Relaxed point defects in Ba2Si5N8 (Pmn21)

Each is one defect in a periodic cell, named by the atoms that it adds and removes. Nearby atoms may have rearranged, and its site needn't be the most stable one. Unless it was free, the lattice is the bulk crystal's, which may come from another functional.

N in place of one Ba atom (Ba15N65Si40, charge -5), loosely relaxed in r2SCAN:
120
Lattice="0 6.9675 -9.3863 0 6.9675 9.3863 11.567 6.9675 0" pbc="T T T"
N 5.761 10.952 -8.495
Si 7.209 11.547 -7.655
N 9.914 13.231 -7.539
Ba 0.002 8.302 -7.435
N 2.959 8.361 -6.248
N 4.371 10.819 -6.016
N 7.21 10.826 -6.013
N 10.15 10.818 -5.992
Ba 5.826 7.937 -5.937
Si 2.904 9.877 -5.578
Si 8.679 9.89 -5.578
N 10.377 15.328 -5.117
Si 5.799 11.159 -4.983
Si 0.008 4.168 -4.944
Ba 8.909 13.21 -4.82
Ba 2.738 6.214 -4.737
N 5.765 12.715 -4.412
N 0.06 5.686 -4.313
N 2.912 9.871 -3.796
N 8.68 9.877 -3.796
N 0.012 2.93 -3.723
N 5.792 9.926 -3.743
N 0.093 10.039 -3.622
Si 10.269 15.906 -3.513
Si 0.048 6.562 -2.86
Si 5.771 6.603 -2.901
N 7.16 7.618 -2.889
Si 1.461 9.327 -2.896
Si 4.343 9.325 -2.931
Si 7.243 9.299 -2.947
Si 10.128 9.272 -2.942
Si 5.795 13.582 -2.943
N 7.166 14.608 -2.883
N 4.417 7.657 -2.786
N 1.398 7.64 -2.745
N 10.252 14.519 -2.546
N 5.801 12.555 -1.56
N 0.108 5.521 -1.483
N 5.789 5.588 -1.508
N 0.056 12.58 -1.541
N 1.492 3.042 -1.313
N 1.498 10.099 -1.283
N 4.319 10.102 -1.331
N 7.245 10.075 -1.339
N 10.104 10.066 -1.342
Ba 8.688 12.887 -1.284
N 7.266 17.052 -1.345
Ba 2.902 5.953 -1.242
Ba 2.746 13.016 -1.177
N 10.124 17.131 -1.19
Si 0.028 3.97 -0.879
Si 5.781 11.025 -0.904
Si 11.541 18.001 -0.898
Si 2.91 2.761 -0.289
Si 8.691 9.724 -0.305
Si 2.903 9.765 -0.281
Si 8.736 16.74 -0.319
Ba 5.828 14.783 -0.051
Ba 11.514 14.871 -0.059
Ba 5.787 7.832 -0.017
N 8.654 8.14 0.166
N 2.938 8.205 0.303
N 3.023 15.171 0.335
N 8.652 15.171 0.269
N 2.885 4.009 0.941
N 0.008 4.064 0.896
N 5.775 11.012 0.859
N 8.678 10.97 0.928
N 0.025 11.059 0.932
N 2.907 10.966 0.969
N 8.656 17.885 1.007
Si 8.547 7.292 1.647
Si 1.447 4.646 1.742
Si 4.34 4.606 1.75
N 7.193 6.25 1.693
Si 10.113 11.61 1.737
Si 8.673 14.313 1.737
N 1.506 6.32 1.827
N 4.243 6.285 1.845
Si 2.885 7.337 1.77
Si 1.458 11.583 1.777
Si 4.358 11.577 1.757
Si 7.204 11.579 1.778
N 4.36 13.261 1.833
N 7.318 13.28 1.763
N 10.052 13.29 1.817
Si 2.99 14.277 1.781
Si 10.113 18.545 1.756
N 1.643 13.232 1.884
N 8.222 8.471 2.815
N 2.856 8.354 3.16
N 8.671 15.316 3.152
N 1.47 3.858 3.345
N 10.187 10.849 3.315
N 7.047 10.966 3.338
Ba 5.78 8.042 3.443
N 1.409 10.808 3.39
N 4.284 10.841 3.378
Ba 11.539 14.919 3.469
Si 9.144 9.443 3.811
Si 2.868 9.893 3.817
Si 0.045 4.141 4.405
Si 5.743 11.189 4.373
Ba 8.661 12.891 4.628
Ba 2.915 6.117 4.684
N 0.027 5.719 4.958
N 5.658 12.726 5.026
N 8.706 9.825 5.535
N 2.895 9.888 5.596
N 5.788 9.951 5.641
N 1.407 7.61 6.399
Si 4.355 9.33 6.437
Si 7.288 9.332 6.403
N 10.191 14.569 6.384
Si 0.017 6.602 6.457
N 4.417 7.646 6.538
Si 1.461 9.278 6.451
N 4.326 10.086 8.053
Ba 8.838 12.925 8.122
Si 5.808 11.003 8.486

N in place of one Ba atom (Ba15N65Si40, charge -2, atomic moments summing to 0.6 μB), loosely relaxed in r2SCAN:
120
Lattice="0 6.9675 -9.3863 0 6.9675 9.3863 11.567 6.9675 0" pbc="T T T"
N 5.772 11.033 -8.492
Si 3 7.569 -7.694
Si 7.206 11.595 -7.622
N 9.98 13.243 -7.546
Ba 11.547 15.126 -6.456
N 2.892 8.4 -6.214
N 4.345 10.85 -6.009
N 7.192 10.83 -5.999
N 10.125 10.819 -5.994
Ba 5.782 7.997 -5.933
Si 2.877 9.929 -5.562
Si 8.657 9.9 -5.55
Si 5.769 11.176 -4.971
Si 11.535 11.141 -4.932
Ba 2.819 6.14 -4.731
Ba 8.728 13.117 -4.713
N 5.752 12.733 -4.393
N 11.547 12.723 -4.411
N 2.873 9.881 -3.787
N 8.663 9.931 -3.768
N 11.553 16.828 -3.774
N 5.762 9.958 -3.725
N 11.542 9.964 -3.658
Si 5.807 6.632 -2.914
N 7.166 7.678 -2.865
Si 1.429 9.284 -2.944
Si 4.32 9.329 -2.928
Si 10.098 9.316 -2.894
Si 7.22 9.356 -2.921
Si 11.562 13.549 -2.915
Si 5.753 13.591 -2.912
Si 10.11 16.243 -2.946
N 1.37 7.611 -2.789
N 4.416 7.65 -2.846
N 7.148 14.602 -2.847
N 10.182 14.571 -2.777
N 0.004 5.524 -1.532
N 5.863 5.635 -1.518
N 5.749 12.565 -1.535
N 11.54 19.502 -1.548
N 1.489 3.083 -1.285
Ba 2.896 5.968 -1.273
N 1.441 10.068 -1.331
N 4.291 10.088 -1.309
N 7.22 10.117 -1.303
N 10.064 10.062 -1.283
Ba 8.674 12.889 -1.263
N 7.248 17.042 -1.322
N 10.087 17.035 -1.342
Ba 2.705 13.094 -1.139
Si 11.562 10.944 -0.851
Si 5.742 11.041 -0.874
Si 11.543 17.976 -0.913
Si 2.953 2.874 -0.311
Si 2.862 9.759 -0.298
Si 8.652 9.753 -0.255
Si 8.678 16.727 -0.292
Ba 5.771 7.83 -0.005
Ba 5.873 14.789 -0.039
Ba 11.548 14.761 -0.004
N 2.855 8.212 0.316
N 8.706 15.171 0.314
N 3.366 15.342 0.286
N 8.488 8.229 0.352
N 5.731 11.064 0.916
N 11.552 11.052 0.929
N 11.501 17.881 0.884
N 2.868 4.071 0.954
N 2.831 10.96 0.98
N 8.655 11.003 0.97
N 8.645 17.938 0.961
N 1.533 13.736 1.209
Si 4.331 4.644 1.752
Si 1.425 4.661 1.767
N 4.263 6.319 1.824
Si 2.888 7.34 1.79
Si 8.632 7.327 1.779
Si 1.343 11.292 1.825
Si 4.275 11.621 1.785
Si 7.197 11.608 1.765
Si 10.107 11.609 1.772
Si 8.669 14.315 1.795
Si 10.092 18.549 1.765
N 1.502 6.336 1.888
N 7.255 6.3 1.889
N 4.168 13.288 1.905
N 7.284 13.289 1.855
N 10.034 13.284 1.886
N 1.326 12.93 2.29
N 2.952 8.328 3.194
N 8.668 8.356 3.165
N 8.645 15.33 3.188
N 1.418 3.885 3.383
Ba 5.775 7.984 3.445
N 1.36 10.619 3.434
N 4.32 10.841 3.398
N 7.188 10.829 3.374
N 10.121 10.831 3.381
Ba 11.545 14.935 3.525
Si 8.661 9.89 3.808
Si 2.893 9.846 3.866
Si 11.55 11.141 4.426
Si 5.768 11.169 4.413
Ba 2.873 6.119 4.737
Ba 8.667 13.08 4.72
N 5.783 12.725 4.998
N 11.545 12.681 5.027
N 2.88 9.897 5.623
N 5.789 9.936 5.638
N 8.67 9.863 5.585
N 1.362 7.638 6.423
Si 7.228 9.315 6.446
N 10.166 14.61 6.429
Si 1.433 9.31 6.488
Si 4.337 9.36 6.46
Si 11.546 13.593 6.503
N 4.403 7.681 6.555
N 4.328 10.231 8
Ba 8.839 13.071 8.24
Si 5.815 11.06 8.491

N in place of one Ba atom (Ba15N65Si40, charge -4, atomic moments summing to 0.7 μB), loosely relaxed in r2SCAN:
120
Lattice="0 6.9675 -9.3863 0 6.9675 9.3863 11.567 6.9675 0" pbc="T T T"
N 5.763 10.962 -8.498
Si 7.221 11.543 -7.669
N 9.937 13.217 -7.529
Ba 11.547 15.29 -7.32
N 2.918 8.351 -6.26
N 4.373 10.808 -6.023
N 7.224 10.829 -6.025
N 10.161 10.811 -6.008
Ba 5.811 7.95 -5.946
Si 2.898 9.872 -5.592
Si 8.687 9.893 -5.579
Si 0.016 4.183 -4.962
Si 5.804 11.152 -4.99
N 10.28 15.534 -4.993
Ba 8.922 13.217 -4.779
Ba 2.749 6.187 -4.742
N 0.045 5.72 -4.356
N 5.769 12.703 -4.408
N 2.916 9.861 -3.812
N 5.803 9.919 -3.752
N 8.686 9.887 -3.799
N 0.013 2.952 -3.728
N 0.078 10.005 -3.681
Si 10.147 16.073 -3.247
Si 4.352 9.307 -2.95
Si 0.031 6.579 -2.881
Si 5.796 6.587 -2.929
N 4.427 7.63 -2.856
N 7.17 7.623 -2.864
Si 1.464 9.305 -2.934
Si 7.251 9.304 -2.945
Si 10.133 9.287 -2.942
Si 5.791 13.572 -2.937
N 7.162 14.608 -2.888
N 1.4 7.629 -2.775
N 10.234 14.521 -2.527
N 5.793 12.546 -1.55
N 0.019 12.551 -1.564
N 0.098 5.515 -1.514
N 5.792 5.573 -1.535
N 1.489 3.045 -1.316
Ba 2.898 5.937 -1.273
N 1.492 10.084 -1.318
N 4.333 10.075 -1.338
N 7.257 10.076 -1.336
N 10.109 10.059 -1.336
Ba 8.691 12.877 -1.279
N 7.23 17.025 -1.316
N 10.111 17.035 -1.339
Ba 2.73 13.014 -1.185
Si 0.029 3.973 -0.886
Si 5.792 11.014 -0.898
Si 11.539 17.968 -0.94
Si 2.902 2.761 -0.292
Si 8.702 9.727 -0.3
Si 2.905 9.752 -0.301
Si 8.711 16.71 -0.343
Ba 11.532 14.824 -0.057
Ba 5.795 7.815 -0.033
Ba 5.809 14.772 -0.035
N 8.638 8.163 0.229
N 2.928 8.191 0.282
N 3.026 15.169 0.324
N 8.63 15.157 0.273
N 2.887 4.01 0.937
N 0.013 4.071 0.894
N 0.007 11.013 0.887
N 5.801 11.001 0.883
N 8.7 10.972 0.934
N 2.914 10.954 0.954
N 8.676 17.89 0.953
Si 1.453 4.649 1.738
Si 4.342 4.604 1.746
N 7.212 6.245 1.704
Si 8.573 7.279 1.687
Si 1.45 11.571 1.741
Si 10.13 11.64 1.73
Si 8.669 14.31 1.747
Si 10.12 18.532 1.742
N 1.516 6.32 1.833
N 4.254 6.284 1.836
Si 2.895 7.335 1.761
Si 7.248 11.549 1.79
Si 4.364 11.569 1.752
N 1.608 13.226 1.827
N 4.333 13.25 1.842
N 7.325 13.247 1.841
N 10.066 13.317 1.782
Si 2.958 14.269 1.762
N 8.331 8.382 2.949
N 2.883 8.357 3.148
N 8.671 15.323 3.15
N 1.465 3.863 3.341
N 10.169 10.919 3.325
Ba 5.787 7.991 3.44
N 1.426 10.812 3.368
N 4.353 10.82 3.368
N 7.215 10.832 3.377
Ba 11.558 14.938 3.459
Si 2.894 9.894 3.805
Si 8.945 9.676 3.855
Si 0.036 4.166 4.389
Si 5.815 11.144 4.38
Ba 8.678 12.986 4.648
Ba 2.908 6.111 4.681
N 0.042 5.733 4.962
N 5.772 12.703 4.985
N 2.891 9.888 5.586
N 5.765 9.932 5.644
N 8.616 9.948 5.625
N 1.403 7.616 6.408
Si 1.455 9.286 6.448
Si 4.334 9.318 6.438
Si 7.231 9.336 6.438
N 10.192 14.583 6.393
Si 0.014 6.61 6.457
N 4.41 7.634 6.543
N 4.316 10.084 8.05
Ba 8.833 12.955 8.144
Si 5.792 10.999 8.489

N in place of one Si atom (Ba16N65Si39, charge +1), loosely relaxed in r2SCAN:
120
Lattice="0 6.9675 -9.3863 0 6.9675 9.3863 11.567 6.9675 0" pbc="T T T"
N 5.784 11.017 -8.462
Si 7.226 11.598 -7.601
N 10.046 13.29 -7.489
N 2.87 8.395 -6.219
N 4.361 10.839 -5.986
N 7.228 10.825 -5.977
N 10.156 10.81 -6.025
Ba 0.001 8.016 -5.918
Ba 5.786 7.998 -5.93
Si 8.691 9.87 -5.578
Si 2.889 9.921 -5.547
Si 0 4.175 -4.98
Si 5.793 11.155 -4.951
Ba 2.89 6.141 -4.696
Ba 8.678 13.108 -4.697
N 0.001 5.721 -4.371
N 5.779 12.716 -4.376
N 0 2.905 -3.755
N 8.724 9.768 -3.78
N 2.9 9.892 -3.769
N 5.806 9.925 -3.712
N 0 9.971 -3.67
Si 0 6.589 -2.899
Si 5.787 6.602 -2.896
Si 10.173 9.233 -2.933
Si 1.462 9.319 -2.913
Si 4.346 9.318 -2.915
Si 7.248 9.298 -2.908
Si 5.78 13.57 -2.896
Si 10.105 16.286 -2.912
N 1.365 7.64 -2.831
N 4.421 7.64 -2.83
N 7.181 7.619 -2.804
N 7.146 14.607 -2.829
N 10.202 14.608 -2.832
N -0.001 12.701 -1.655
N 0 5.549 -1.515
N 5.776 5.579 -1.512
N 5.791 12.547 -1.512
N 1.446 3.029 -1.315
N 10.12 9.996 -1.315
N 1.472 10.125 -1.32
N 4.324 10.084 -1.299
N 7.265 10.086 -1.302
Ba 2.903 12.9 -1.261
N 7.244 17.052 -1.299
N 10.095 17.093 -1.32
Ba 2.889 5.956 -1.243
Ba 8.679 12.923 -1.242
Si 0 11.081 -0.991
Si 0 4.006 -0.869
Si 5.79 11.012 -0.863
Si 2.886 2.764 -0.264
Si 8.681 9.731 -0.264
Si 2.893 9.766 -0.27
Si 8.674 16.733 -0.27
Ba 0 7.833 -0.02
Ba 5.787 7.811 -0.001
Ba 11.565 7.764 0.011
Ba 5.78 14.78 -0.001
N 2.869 8.203 0.292
N 8.665 8.169 0.301
N 2.901 15.136 0.301
N 8.697 15.171 0.293
N 0 11.155 0.808
N 0 4.016 0.925
N 5.783 11.017 0.924
N 2.875 3.988 0.987
N 2.895 10.996 0.966
N 8.692 10.955 0.988
N 8.673 17.964 0.967
Si 1.429 4.623 1.783
Si 4.337 4.618 1.772
N 1.504 6.303 1.835
N 4.253 6.299 1.832
Si 2.881 7.33 1.763
Si 8.675 7.346 1.798
Si 1.444 11.619 1.751
Si 4.342 11.598 1.786
Si 7.23 11.585 1.773
Si 10.138 11.591 1.784
N 7.313 13.267 1.832
N 10.063 13.271 1.835
Si 2.893 14.313 1.797
Si 8.686 14.297 1.763
Si 10.124 18.587 1.751
N 7.301 6.311 1.898
N 1.522 13.29 1.897
N 4.266 13.278 1.897
N 2.889 8.344 3.149
N 8.679 15.312 3.149
N 8.698 8.395 3.168
Ba 0 7.964 3.435
N 1.412 10.81 3.361
N 4.339 10.825 3.41
N 7.206 10.839 3.401
N 1.412 3.942 3.457
Ba 5.782 7.999 3.454
N 10.155 10.91 3.458
Si 2.876 9.869 3.808
Si 8.678 9.92 3.839
Si 5.774 11.155 4.435
Si 0 4.266 4.536
Ba 2.919 6.143 4.683
Ba 8.646 13.111 4.681
N 5.788 12.715 5.011
N 11.565 12.848 5.176
N 2.843 9.769 5.606
N 8.667 9.892 5.618
N 5.762 9.924 5.674
N 11.566 13.602 6.445
N 1.227 7.462 6.502
Si 1.394 9.233 6.453
Si 4.319 9.298 6.477
Si 7.221 9.318 6.472
N 10.339 14.43 6.502
N 4.386 7.619 6.582
N 4.302 10.086 8.084
Ba 8.664 12.901 8.128
Si 5.777 11.012 8.524

N in place of one Si atom (Ba16N65Si39, charge +3), loosely relaxed in r2SCAN:
120
Lattice="0 6.9675 -9.3863 0 6.9675 9.3863 11.567 6.9675 0" pbc="T T T"
N 5.782 11.022 -8.439
Si 7.225 11.591 -7.579
N 10.045 13.271 -7.522
N 2.836 8.376 -6.229
Ba 5.765 8.016 -5.968
N 4.349 10.804 -5.986
N 10.173 10.779 -6.022
N 7.23 10.836 -5.942
Ba 11.558 14.9 -5.917
Si 8.704 9.855 -5.577
Si 2.879 9.886 -5.545
Si 0.029 4.131 -4.984
Si 5.763 11.142 -4.946
Ba 2.898 6.142 -4.69
Ba 8.638 13.094 -4.709
N 5.658 12.723 -4.393
N 11.543 12.624 -4.341
N 8.798 9.708 -3.78
N 2.887 9.855 -3.769
N 5.817 9.922 -3.704
N 11.538 16.874 -3.672
Si 5.803 6.607 -2.9
Si 10.261 9.211 -2.931
Si 1.451 9.271 -2.918
Si 4.347 9.301 -2.915
Si 7.276 9.293 -2.912
Si 5.611 13.548 -2.924
Si 11.525 13.517 -2.89
Si 10.067 16.226 -2.921
N 1.325 7.601 -2.818
N 4.431 7.628 -2.829
N 7.21 7.615 -2.791
N 10.135 14.551 -2.847
N 6.866 14.673 -2.801
N 11.442 19.499 -1.753
N 5.8 5.59 -1.509
N 11.494 12.512 -1.492
N 5.616 12.563 -1.537
N 1.476 3.113 -1.303
N 10.16 9.934 -1.324
N 4.31 10.05 -1.299
N 1.462 10.089 -1.323
N 7.272 10.127 -1.332
N 10.07 17.029 -1.322
N 7.241 17.066 -1.284
Ba 2.892 5.946 -1.238
Ba 2.889 12.846 -1.163
Ba 8.6 12.914 -1.245
Si 0 4.008 -0.856
Si 5.754 11.008 -0.891
Si 11.536 17.892 -0.949
Si 2.891 9.74 -0.258
Si 8.684 9.727 -0.282
Si 8.653 16.709 -0.253
Si 2.89 2.789 -0.244
Ba 0.003 0.779 -0.018
Ba 5.765 7.827 0.023
Ba 11.56 14.732 0.005
Ba 5.774 14.798 0.016
N 2.849 8.187 0.322
N 8.661 8.17 0.293
N 8.682 15.141 0.283
N 2.9 15.163 0.301
N 11.561 18.091 0.8
N 0.002 4.018 0.935
N 5.795 11.032 0.879
N 2.874 4.009 1.006
N 2.898 10.978 0.963
N 8.703 10.961 0.954
N 8.667 17.932 0.989
Si 1.445 11.611 1.731
Si 4.359 11.618 1.74
Si 7.238 11.582 1.741
Si 1.427 4.628 1.793
Si 4.332 4.628 1.793
Si 2.885 7.348 1.81
Si 8.671 7.336 1.787
Si 10.131 11.585 1.775
N 1.514 13.285 1.82
N 4.262 13.293 1.842
N 7.303 13.261 1.828
Si 2.886 14.318 1.777
Si 8.677 14.283 1.762
Si 10.122 18.564 1.756
N 1.509 6.307 1.922
N 4.254 6.31 1.878
N 7.3 6.303 1.886
N 10.057 13.26 1.872
N 8.666 15.306 3.14
N 2.898 8.391 3.2
N 8.694 8.367 3.167
N 1.414 10.829 3.327
N 4.391 10.861 3.337
Ba 0.005 7.983 3.416
Ba 5.764 8.021 3.44
N 7.222 10.841 3.374
N 10.13 10.868 3.445
N 1.39 3.918 3.466
Si 8.658 9.89 3.832
Si 2.918 9.964 3.77
Si 5.791 11.203 4.38
Si 11.529 11.089 4.483
Ba 2.878 6.072 4.623
Ba 8.594 13.106 4.647
N 5.818 12.752 4.985
N 11.419 12.743 5.229
N 0.137 9.758 5.637
N 8.634 9.842 5.617
N 2.959 10.227 5.555
N 5.778 10.01 5.653
N 4.03 7.823 6.448
Si 4.317 9.553 6.439
Si 1.688 9.435 6.452
Si 7.17 9.363 6.483
N 11.172 13.175 6.481
N 2.401 7.828 6.563
N 10.534 14.366 6.646
N 4.315 10.131 8.101
Ba 8.605 12.88 8.201
Si 5.785 11.037 8.557

N in place of one Si atom (Ba16N65Si39, charge -1), loosely relaxed in r2SCAN:
120
Lattice="0 6.9675 -9.3863 0 6.9675 9.3863 11.567 6.9675 0" pbc="T T T"
N 5.823 11.03 -8.477
Si 7.248 11.62 -7.603
N 10.073 13.306 -7.518
N 3.011 8.297 -6.196
Ba 5.744 8.019 -5.957
N 4.454 10.772 -6.021
N 10.156 10.849 -6.004
N 7.249 10.852 -5.989
Ba 0.073 8.38 -5.924
Si 2.949 9.872 -5.599
Si 8.694 9.921 -5.57
Si 0.002 4.207 -4.963
Si 5.816 11.147 -4.964
Ba 2.832 6.133 -4.678
Ba 8.735 13.155 -4.698
N 5.781 12.702 -4.383
N 11.564 12.734 -4.391
N 2.912 9.859 -3.784
N 8.671 9.88 -3.779
N 5.796 9.928 -3.708
N 11.553 9.919 -3.736
N 11.563 16.776 -3.607
Si 0.006 6.587 -2.891
Si 5.741 6.611 -2.876
Si 1.433 9.29 -2.922
Si 4.328 9.316 -2.914
Si 7.23 9.326 -2.899
Si 10.109 9.309 -2.931
Si 5.76 13.55 -2.904
Si 10.152 16.238 -2.892
N 1.402 7.584 -2.769
N 4.39 7.638 -2.8
N 7.121 7.646 -2.78
N 7.125 14.583 -2.803
N 10.164 14.535 -2.736
N 11.552 19.464 -1.634
N 0.022 5.524 -1.517
N 5.776 5.576 -1.505
N 5.763 12.536 -1.51
N 1.455 3.013 -1.322
N 10.113 10.04 -1.298
N 1.498 10.073 -1.279
N 4.336 10.075 -1.288
N 7.273 10.096 -1.28
Ba 2.888 12.888 -1.275
N 10.087 17.031 -1.268
N 7.246 17.05 -1.3
Ba 2.887 5.937 -1.229
Ba 8.676 12.903 -1.229
Si 0.015 3.998 -0.858
Si 0.004 10.974 -0.915
Si 5.792 11.007 -0.852
Si 2.91 2.759 -0.291
Si 2.91 9.743 -0.256
Si 8.669 16.734 -0.259
Si 8.7 9.755 -0.242
Ba 0.019 0.77 0.025
Ba 0.03 7.803 -0.045
Ba 5.792 7.812 0.021
Ba 5.792 14.767 -0.013
N 2.938 8.185 0.321
N 8.684 8.186 0.298
N 2.893 15.138 0.305
N 8.621 15.174 0.302
N 0.018 4.02 0.94
N 2.954 4.029 0.873
N 5.814 11.002 0.933
N 0.012 11.065 0.886
N 2.907 10.97 0.984
N 8.724 10.968 1.038
N 8.689 17.975 0.976
Si 1.511 4.575 1.794
Si 4.369 4.598 1.759
N 1.531 6.284 1.811
Si 2.904 7.307 1.786
Si 8.708 7.368 1.795
Si 1.455 11.601 1.771
Si 4.358 11.578 1.776
Si 7.246 11.587 1.803
Si 10.188 11.67 1.785
N 4.306 13.253 1.822
N 10.084 13.337 1.787
Si 2.926 14.278 1.787
Si 8.685 14.327 1.77
Si 10.144 18.596 1.766
N 4.282 6.28 1.894
N 7.327 6.337 1.9
N 1.541 13.274 1.875
N 7.332 13.268 1.901
N 8.749 8.453 3.145
N 8.704 15.361 3.147
N 2.893 8.334 3.175
N 1.643 3.807 3.272
Ba 0.029 8.029 3.372
N 1.423 10.816 3.385
N 4.345 10.818 3.398
N 7.175 10.842 3.428
Ba 5.756 7.964 3.478
N 10.06 11.075 3.534
Si 2.886 9.873 3.818
Si 8.632 9.937 3.898
Si 5.744 11.149 4.45
Ba 2.813 5.96 4.604
Ba 8.416 13.228 4.689
N 10.519 11.686 4.751
N 11.349 12.672 4.759
N 5.723 12.713 5.031
N 8.655 9.814 5.642
N 2.88 9.858 5.603
N 5.77 9.908 5.672
N 1.318 7.558 6.359
Si 1.432 9.261 6.42
Si 11.49 13.546 6.42
N 4.375 7.601 6.544
Si 4.324 9.281 6.458
Si 7.223 9.292 6.483
N 10.146 14.581 6.502
N 4.336 10.043 8.067
Ba 8.657 12.88 8.118
Si 5.785 11.001 8.516

N in place of one Si atom (Ba16N65Si39, charge -3), loosely relaxed in r2SCAN:
120
Lattice="0 6.9675 -9.3863 0 6.9675 9.3863 11.567 6.9675 0" pbc="T T T"
N 5.803 10.988 -8.515
Si 7.23 11.575 -7.649
N 10.018 13.29 -7.484
N 3.06 8.255 -6.185
N 4.45 10.776 -6.061
N 7.249 10.82 -6.029
N 10.144 10.846 -5.988
Ba 5.84 7.923 -5.93
Ba 11.557 15.432 -5.865
Si 2.974 9.836 -5.643
Si 8.701 9.883 -5.583
Si 0.001 4.209 -4.964
Si 5.818 11.124 -5.002
Ba 2.835 6.129 -4.707
Ba 8.739 13.117 -4.712
N 0.003 5.776 -4.388
N 5.819 12.669 -4.398
N 2.949 9.853 -3.819
N 5.797 9.894 -3.757
N 8.67 9.9 -3.801
N 11.559 9.943 -3.73
N 0.616 11.495 -3.651
N 0.084 10.096 -3.629
Si 7.238 9.275 -2.964
Si 5.779 6.574 -2.932
Si 0.014 6.682 -2.938
N 7.161 7.593 -2.906
Si 4.347 9.293 -2.947
Si 1.492 9.372 -2.908
Si 10.104 9.369 -2.916
Si 5.776 13.54 -2.934
N 10.24 14.727 -2.904
Si 10.146 16.426 -2.944
N 4.426 7.619 -2.802
N 1.403 7.682 -2.835
N 7.144 14.589 -2.839
N 11.561 12.602 -1.55
N 5.782 5.561 -1.539
N 5.795 12.53 -1.538
N 1.459 3.124 -1.331
Ba 2.884 5.967 -1.258
N 7.224 10.031 -1.349
N 1.48 10.115 -1.262
N 4.313 10.064 -1.32
N 10.079 10.15 -1.327
Ba 2.854 12.907 -1.267
Ba 8.701 12.957 -1.269
N 7.257 17.033 -1.33
N 10.098 17.136 -1.303
N 11.524 19.677 -1.225
Si 5.778 10.992 -0.901
Si 11.562 11.057 -0.891
Si 0.013 11.084 -0.828
Si 2.908 2.786 -0.313
Si 2.892 9.748 -0.26
Si 8.652 9.775 -0.303
Si 8.688 16.74 -0.286
Ba 0.012 7.85 0.03
Ba 5.769 7.801 -0.014
Ba 5.781 14.768 -0.027
Ba 11.564 7.911 0.171
N 2.907 8.189 0.324
N 8.683 8.234 0.332
N 2.899 15.176 0.317
N 8.697 15.18 0.297
N 2.948 4.071 0.825
N 8.612 11.059 0.837
N 5.765 10.993 0.877
N 11.561 11.028 0.868
N -0.001 11.001 0.96
N 2.878 10.967 0.977
N 8.691 17.95 0.964
Si 1.472 4.558 1.747
Si 4.358 4.605 1.724
Si 4.334 11.56 1.749
Si 7.202 11.599 1.724
N 1.504 6.267 1.831
N 4.262 6.285 1.832
N 7.264 6.285 1.766
Si 2.87 7.295 1.799
Si 8.631 7.33 1.791
Si 10.091 11.55 1.76
Si 1.439 11.599 1.788
N 4.3 13.236 1.786
N 7.299 13.285 1.816
N 10.054 13.258 1.824
Si 2.93 14.273 1.781
Si 8.696 14.293 1.774
Si 10.127 18.583 1.784
N 1.539 13.275 1.876
N 1.645 3.706 3.173
N 2.822 8.311 3.187
N 8.489 8.287 3.207
N 9.925 10.715 3.202
N 8.722 15.308 3.168
N 7.114 10.817 3.334
N 1.422 10.836 3.403
N 4.311 10.79 3.365
Ba 5.699 7.898 3.469
Ba 11.554 14.757 3.582
Si 8.59 9.873 3.746
Si 2.853 9.855 3.813
Si 5.734 11.121 4.39
Ba 2.642 5.829 4.689
Ba 8.775 12.91 4.668
N 5.706 12.67 4.991
N 11.25 12.506 5.392
N 2.876 9.853 5.595
N 5.771 9.889 5.63
N 8.649 9.91 5.571
Si 4.325 9.265 6.427
Si 7.241 9.301 6.431
N 4.393 7.586 6.514
Si 1.43 9.298 6.459
N 1.322 7.621 6.559
N 10.142 14.679 6.626
Si 11.469 13.609 6.683
N 4.338 10.035 8.033
Ba 8.665 12.947 8.138
Si 5.789 10.988 8.48
